Relaxed point defects in As2Te2S (R-3m)

Each is one defect in a periodic cell, named by the atoms that it adds and removes. Nearby atoms may have rearranged, and its site needn't be the most stable one. Unless it was free, the lattice is the bulk crystal's, which may come from another functional.

Ge in place of one As atom (As19GeS10Te20, charge +1), loosely relaxed in r2SCAN+rVV10:
50
Lattice="-9.7588 3.3805 0 -3.9035 -4.5074 -9.7132 -5.8553 -5.6342 9.7132" pbc="T T T"
As -11.741 -2.277 -8.152
As -7.812 -2.253 -8.158
Te -13.681 -3.384 -6.515
Te -9.786 -3.389 -6.535
Te -5.875 -3.379 -6.538
Te -11.718 0 -6.534
Te -13.636 -1.121 -3.167
Te -15.598 -4.52 -3.136
Te -11.691 -4.51 -3.129
Te -7.789 -4.491 -3.141
Te -9.742 -1.116 -3.148
Te -5.828 -1.122 -3.146
As -13.653 -5.698 -1.577
As -7.84 -2.224 -1.56
As -9.703 1.141 -1.563
As -17.527 -5.611 -1.478
As -9.73 -5.62 -1.529
As -5.784 -5.604 -1.511
As -11.726 -2.26 -1.482
As -3.87 -2.265 -1.53
As -5.837 1.107 -1.489
S -9.761 -10.118 0.028
S -11.693 -6.794 0.03
S -7.798 -6.792 0.033
S -15.655 -6.743 0.014
S -9.771 -3.353 0.009
S -5.684 -3.44 -0.002
S -13.655 -3.217 0.013
S -7.815 0.019 0.02
S -3.892 -0.019 0.04
S -11.85 -0.067 0.051
Ge -13.673 -1.11 1.434
As -9.785 -7.911 1.513
As -15.678 -4.51 1.575
As -11.717 -4.514 1.568
As -7.84 -4.529 1.583
As -9.77 -1.165 1.587
As -5.854 -1.101 1.573
As -2.004 -1.123 1.592
Te -5.856 -5.604 3.136
Te -11.761 -2.251 3.148
Te -13.681 -5.635 3.175
Te -9.783 -5.626 3.165
Te -7.826 -2.26 3.18
Te -3.938 -2.273 3.161
Te -7.746 -6.733 6.547
Te -13.632 -3.391 6.595
Te -9.746 -3.397 6.57
Te -5.839 -3.369 6.577
As -7.754 -4.505 8.203

Ge in place of one As atom (As37GeS19Te38, charge -1), relaxed in r2SCAN+rVV10:
95
Lattice="-3.9035 -9.0147 9.7132 -9.7588 -1.1268 -9.7132 5.8553 -7.8879 -9.7132" pbc="T T T"
Te -5.846 -12.394 -12.88
Te -3.901 -9.011 -12.884
Te 0.001 -9.008 -12.882
Te -5.856 -5.636 -12.881
As -1.942 -10.131 -11.252
As -3.892 -6.75 -11.255
As -3.893 -13.491 -11.227
As -5.846 -10.135 -11.25
As -7.779 -6.768 -11.225
As -0.009 -6.767 -11.227
S -5.847 -14.671 -9.708
S -7.801 -11.267 -9.693
S -3.903 -11.292 -9.721
S -0.001 -11.267 -9.692
S -5.876 -7.874 -9.719
S -1.923 -7.875 -9.723
S 1.967 -7.87 -9.709
S -7.828 -4.503 -9.707
S -3.897 -4.509 -9.692
S -9.757 -1.126 -9.71
As -7.81 -15.789 -8.155
As -3.908 -15.771 -8.156
Ge -3.909 -9.022 -8.212
As 3.904 -9.021 -8.153
As -9.75 -5.647 -8.157
As 1.939 -5.649 -8.159
As -7.813 -2.258 -8.155
As -5.863 -12.379 -8.111
As -1.948 -12.375 -8.113
As -7.79 -9.04 -8.113
As -0.02 -9.038 -8.112
As -5.835 -5.65 -8.111
As -1.981 -5.648 -8.113
Te -5.854 -16.904 -6.519
Te -7.81 -13.538 -6.522
Te -3.9 -13.516 -6.5
Te 0.007 -13.533 -6.521
Te -5.879 -10.158 -6.483
Te -1.924 -10.158 -6.488
Te -9.768 -10.142 -6.52
Te 1.967 -10.143 -6.52
Te -7.797 -6.768 -6.502
Te -0.004 -6.766 -6.502
Te 3.905 -6.765 -6.521
Te -3.902 -6.735 -6.487
Te -9.756 -3.382 -6.522
Te -5.863 -3.37 -6.521
Te -1.942 -3.373 -6.52
Te -5.848 -14.649 -3.171
Te -1.945 -14.641 -3.182
Te 1.959 -14.646 -3.179
Te -11.709 -11.275 -3.177
Te -7.81 -11.275 -3.171
Te -3.901 -11.266 -3.179
Te 0.018 -11.263 -3.175
Te -9.755 -7.888 -3.18
Te -5.854 -7.884 -3.177
Te -1.948 -7.885 -3.178
Te 1.956 -7.881 -3.172
Te -7.806 -4.503 -3.172
Te -3.905 -4.494 -3.175
Te 0.001 -4.504 -3.182
Te -1.955 -1.121 -3.177
As -0.004 -15.775 -1.548
As -9.752 -12.385 -1.546
As -5.85 -12.386 -1.542
As -1.949 -12.402 -1.549
As 1.957 -12.389 -1.547
As -11.701 -8.991 -1.545
As -7.811 -8.992 -1.546
As -3.896 -9.006 -1.543
As 0.011 -9.008 -1.545
As -5.846 -5.622 -1.543
As -1.928 -5.622 -1.548
As 0.021 -2.256 -1.546
As -3.891 -2.247 -1.545
S -3.881 -13.514 0.001
S -0.002 -13.523 0.011
S -9.755 -10.137 0.011
S -5.849 -10.147 0.008
S -1.947 -10.133 0.008
S -7.805 -6.78 0.002
S -3.909 -6.763 0.007
S -0.011 -6.75 0.002
S -1.949 -3.385 0.01
As -7.811 -11.267 1.564
As -3.909 -11.276 1.56
As -0.009 -11.281 1.562
As -5.858 -7.891 1.562
As -1.952 -7.9 1.562
As -3.897 -4.519 1.563
Te -1.954 -12.401 3.194
Te -7.808 -9.012 3.196
Te -3.902 -9.017 3.191
Te -1.945 -5.639 3.197

Ge in place of one As atom (As37GeS19Te38, atomic moments summing to 0.7 μB), relaxed in r2SCAN+rVV10:
95
Lattice="-3.9035 -9.0147 9.7132 -9.7588 -1.1268 -9.7132 5.8553 -7.8879 -9.7132" pbc="T T T"
Te -5.857 -12.397 -12.889
Te -3.905 -9.007 -12.903
Te 0.007 -9.002 -12.897
Te -5.872 -5.624 -12.892
As -3.901 -13.539 -11.293
As -1.97 -10.108 -11.251
As -7.832 -6.735 -11.301
As 0.022 -6.73 -11.289
As -5.827 -10.109 -11.231
As -3.905 -6.777 -11.243
S -5.861 -14.68 -9.71
S -7.808 -11.263 -9.692
S 0.002 -11.269 -9.685
S -3.914 -11.136 -9.714
S -5.753 -7.954 -9.717
S -2.057 -7.95 -9.72
S 1.985 -7.875 -9.724
S 5.849 -7.888 -9.705
S -7.838 -4.482 -9.71
S -3.908 -4.504 -9.689
Ge -3.908 -9.026 -8.298
As -3.917 -15.789 -8.151
As -9.76 -5.652 -8.154
As 1.946 -5.639 -8.153
As -7.814 -15.791 -8.139
As -5.885 -12.391 -8.092
As -1.921 -12.39 -8.091
As -7.813 -9.067 -8.095
As -0.004 -9.069 -8.091
As 3.899 -9.026 -8.143
As -5.83 -5.631 -8.096
As -1.979 -5.624 -8.09
As -7.821 -2.272 -8.147
Te -5.855 -16.908 -6.51
Te -7.812 -13.534 -6.516
Te -3.901 -13.522 -6.504
Te -0.002 -13.535 -6.516
Te -5.864 -10.155 -6.51
Te -1.94 -10.153 -6.512
Te -9.768 -10.145 -6.516
Te 1.963 -10.149 -6.515
Te -7.802 -6.773 -6.506
Te -3.905 -6.751 -6.513
Te -0.009 -6.77 -6.501
Te 3.895 -6.762 -6.509
Te -9.765 -3.39 -6.514
Te -5.864 -3.385 -6.518
Te -1.948 -3.376 -6.516
Te -5.851 -14.639 -3.179
Te -1.952 -14.637 -3.17
Te 1.946 -14.637 -3.172
Te -11.717 -11.258 -3.173
Te -7.819 -11.269 -3.177
Te -3.907 -11.267 -3.172
Te 0.006 -11.258 -3.174
Te -9.76 -7.89 -3.16
Te -5.859 -7.887 -3.17
Te -1.957 -7.887 -3.168
Te 1.942 -7.876 -3.181
Te -7.814 -4.515 -3.184
Te -3.914 -4.497 -3.176
Te -0.011 -4.496 -3.167
Te -1.954 -1.124 -3.176
As -9.764 -12.384 -1.554
As -5.869 -12.399 -1.553
As 1.959 -12.376 -1.555
As -3.905 -9.004 -1.565
As -5.865 -5.615 -1.554
As -3.906 -2.237 -1.556
As -0.025 -15.796 -1.523
As -1.965 -12.376 -1.516
As -11.739 -8.97 -1.528
As -7.796 -8.992 -1.507
As 0.018 -9.003 -1.544
As -1.957 -5.641 -1.518
As 0.031 -2.236 -1.529
S -3.881 -13.505 -0.004
S -0.018 -13.522 0.037
S -1.946 -10.161 0.016
S -9.747 -10.139 0.032
S -5.874 -10.133 0.024
S -7.801 -6.796 -0.005
S -3.892 -6.751 0.011
S -0.038 -6.753 0.004
S -1.961 -3.394 0.035
As -7.824 -11.269 1.541
As -0.016 -11.291 1.543
As -3.894 -4.523 1.538
As -3.899 -11.273 1.568
As -5.876 -7.92 1.566
As -1.964 -7.885 1.563
Te -1.952 -12.398 3.194
Te -7.812 -9.024 3.198
Te -3.908 -9.016 3.206
Te -1.953 -5.643 3.195

Sb in place of one Te atom (As20S10SbTe19, charge -1), loosely relaxed in r2SCAN+rVV10:
50
Lattice="-9.7588 3.3805 0 -3.9035 -4.5074 -9.7132 -5.8553 -5.6342 9.7132" pbc="T T T"
As -11.709 -2.253 -8.18
As -7.796 -2.31 -8.192
Te -13.682 -3.384 -6.575
Te -9.776 -3.38 -6.55
Te -11.704 0.003 -6.553
Te -5.887 -3.38 -6.53
Sb -13.652 -1.124 -3.226
Te -9.747 -1.121 -3.159
Te -5.842 -1.122 -3.158
Te -15.609 -4.509 -3.145
Te -11.703 -4.513 -3.149
Te -7.804 -4.509 -3.148
As -5.777 -5.59 -1.623
As -3.889 -2.327 -1.632
As -11.763 -2.201 -1.627
As -17.555 -5.636 -1.514
As -13.646 -5.626 -1.513
As -9.736 -5.637 -1.507
As -7.797 -2.26 -1.516
As -9.761 1.127 -1.518
S -15.621 -6.756 -0.002
S -11.716 -6.767 0.002
S -13.653 -3.382 0.002
S -9.679 -3.427 0.041
S -5.862 -3.378 -0.005
S -11.706 0.013 -0.021
S -7.803 0.008 -0.005
S -0.002 0 0
S -7.886 -6.805 0.062
S -3.903 0.076 0.053
As -9.716 -7.858 1.517
As -15.604 -4.492 1.544
As -11.739 -4.516 1.54
As -7.861 -4.487 1.492
As -13.7 -1.136 1.525
As -9.783 -1.133 1.507
As -5.861 -1.13 1.516
As -1.978 -1.103 1.526
Te -7.822 -2.251 3.146
Te -3.918 -2.257 3.149
Te -11.713 -2.247 3.139
Te -13.672 -5.622 3.171
Te -9.769 -5.631 3.175
Te -5.853 -5.63 3.169
Te -7.792 -6.753 6.552
Te -13.642 -3.376 6.567
Te -9.739 -3.376 6.569
Te -5.845 -3.379 6.557
As -11.7 -4.494 8.192
As -7.793 -4.498 8.201

Sb in place of one Te atom (As20S10SbTe19, charge +1), loosely relaxed in r2SCAN+rVV10:
50
Lattice="-9.7588 3.3805 0 -3.9035 -4.5074 -9.7132 -5.8553 -5.6342 9.7132" pbc="T T T"
As -11.772 -2.266 -8.139
As -7.857 -2.263 -8.149
Te -13.707 -3.38 -6.565
Te -5.889 -3.448 -6.553
Te -9.81 -3.378 -6.531
Te -11.77 -0.036 -6.492
Te -11.622 -4.666 -3.253
Te -5.953 -1.008 -3.258
Te -9.695 -1.178 -3.187
Te -15.542 -4.457 -3.133
Te -7.657 -4.517 -3.142
Sb -13.365 -0.975 -2.685
As -3.996 -1.865 -1.656
As -9.624 -5.712 -1.551
As -11.4 -2.571 -1.641
As -9.872 1.091 -1.552
As -13.628 -5.658 -1.511
As -17.538 -5.62 -1.505
As -5.704 -5.593 -1.498
As -7.723 -2.252 -1.52
S -11.968 -0.142 -0.405
S -9.78 -10.111 0.012
S -11.697 -6.788 -0.009
S -15.568 -6.742 -0.02
S -9.692 -3.423 -0.004
S -5.917 -3.335 0.047
S -7.839 0.012 -0.006
S -3.933 0.09 0.018
S -7.856 -6.812 0.079
S -13.683 -3.462 0.097
As -9.718 -7.909 1.52
As -7.817 -4.558 1.534
As -13.722 -1.175 1.511
As -9.761 -1.149 1.49
As -5.906 -1.135 1.514
As -2.018 -1.084 1.537
As -15.602 -4.516 1.571
As -11.745 -4.547 1.585
Te -11.741 -2.255 3.13
Te -3.956 -2.275 3.134
Te -7.891 -2.241 3.098
Te -9.782 -5.664 3.198
Te -13.663 -5.64 3.198
Te -5.862 -5.623 3.175
Te -7.816 -6.656 6.514
Te -9.776 -3.345 6.545
Te -5.794 -3.399 6.552
Te -13.718 -3.322 6.57
As -11.776 -4.393 8.163
As -7.777 -4.401 8.218
